Relaxed surfaces of HfNiW3O12 (Pna21)

Miller indices refer to the conventional cell with roughly a = 9.7 Å, b = 9.6 Å, c = 13.3 Å. A slab's termination, or an adsorbate's site, needn't be the most stable one. Unless it was free, the lattice is the bulk crystal's, which may come from another functional.

A (112) slab with OH added as an adsorbate (HHf8Ni8O97W24, net moment 0.1 μB), relaxed in HSE06+D4 with the first 68 atoms held:
138
Lattice="13.4533 0 0 -0.1084 18.8051 0 0 0 26.3562" pbc="T T F"
O 7.878 0.876 5.707
O 5.179 10.565 5.962
O 0.103 16.626 6.437
O 10.076 4.807 6.787
O 9.93 13.313 6.904
O 3.627 2.794 6.952
W 7.604 0.582 7.37
O 6.155 18.282 7.521
W 5.53 10.35 7.621
O 6.934 9.339 7.762
W 0.078 16.686 8.134
O 9.07 18.647 8.136
O 7.19 2.133 8.187
O 5.922 11.939 8.349
O 9.971 15.802 8.382
W 10.265 4.948 8.47
O 4.01 9.461 8.459
W 9.818 13.976 8.474
W 3.543 2.581 8.638
O 13.338 15.034 8.733
O 1.704 17.364 8.713
O 12.112 17.699 8.667
O 11.847 4.226 8.943
O 10.187 6.793 8.9
O 3.631 0.767 9.021
O 1.967 3.269 9.217
O 8.244 13.555 9.206
O 8.919 4.128 9.26
Hf 10.141 17.562 9.336
O 4.918 3.42 9.378
Ni 6.952 3.549 9.4
Ni 0.109 3.581 9.464
O 11.164 13.323 9.47
Hf 3.486 17.692 9.595
O 1.228 9.423 9.654
Ni 6.395 13.213 9.705
Hf 3.076 8.492 9.822
Hf 9.779 8.474 9.805
Ni 13.088 13.393 9.773
O 7.755 7.999 9.935
O 11.757 9.026 9.877
O 1.65 13.219 9.959
O 5.481 17.465 9.998
O 4.441 13.003 10.21
O 3.232 15.625 10.222
O 6.73 5.329 10.305
O 4.864 7.573 10.287
O 8.372 17.124 10.431
O 9.215 10.331 10.541
O 10.698 0.413 10.648
O 13.046 2.122 10.63
W 13.202 9.832 10.609
O 12.948 11.556 10.661
W 3.047 13.916 10.74
W 6.509 6.997 10.765
O 0.275 4.831 10.95
O 6.483 14.927 10.939
O 2.168 7.017 10.998
O 11.069 16.426 11.004
W 6.727 16.66 11.018
O 7.07 2.663 11.158
O 6.971 12.097 11.189
O 3.308 9.643 11.541
O 12.963 14.298 11.475
O 3.112 18.181 11.464
W 11.775 1.481 11.636
O 10.004 7.817 11.78
W 8.243 11.107 11.854
W 1.297 5.808 11.975
O 13.39 9.235 12.217
W 11.872 15.454 12.226
O 10.786 2.816 12.395
O 6.764 7.061 12.483
O 2.871 13.807 12.537
O 6.555 17.178 12.657
O 2.555 4.77 12.758
O 7.466 9.844 12.796
O 12.578 0.577 12.857
W 6.785 2.695 12.875
O 9.257 12.071 12.932
O 5.275 3.604 13.228
O 0.358 6.625 13.179
O 10.576 14.634 13.189
O 12.842 16.502 13.222
W 3.043 18.692 13.23
W 3.46 9.671 13.344
O 3.331 1.672 13.426
O 6.554 1.082 13.482
W 10.149 7.369 13.531
O 8.199 3.484 13.669
O 10.15 5.585 13.811
O 4.947 8.888 13.802
O 3.501 11.36 13.852
O 1.525 18.25 13.897
Ni 6.847 8.331 13.99
O 2.094 8.803 14.014
Hf 10.225 3.543 14.128
Hf 3.396 3.615 14.112
Ni 0.09 8.611 14.054
O 11.613 8.035 14.178
O 4.315 17.959 14.157
O 8.809 8.051 14.396
Ni 6.354 17.906 14.425
Hf 2.899 13.321 14.479
Ni 12.908 18.117 14.456
Hf 9.798 13.432 14.573
O 7.71 13.533 14.711
O 10.911 18.123 14.722
O 12.119 3.664 14.859
O 13.207 10.268 14.935
O 11.182 12.098 15.005
O 2.115 15.079 15.039
O 1.671 3.257 15.064
O 1.331 12.415 15.181
O 4.732 13.597 15.225
O 6.289 16.083 15.198
O 8.055 18.358 15.172
O 9.898 1.977 15.264
O 6.273 6.985 15.302
O 12.828 14.015 15.355
O 13.247 1.058 15.524
O 4.189 4.793 15.469
W 9.768 0.146 15.641
W 12.968 11.912 15.569
W 6.361 14.376 15.595
W 0.019 2.769 15.724
O -0.087 16.89 15.92
W 0.544 15.252 15.995
O 9.893 14.554 16.098
W 4.972 6.285 16.274
O 3.757 7.485 16.539
H 9.891 14.967 16.956
O 12.9 11.729 17.239
O 6.644 14.231 17.258
O 9.899 18.694 17.303
O 13.403 3.13 17.376
O 0.883 14.896 17.617
O 5.607 5.86 17.841
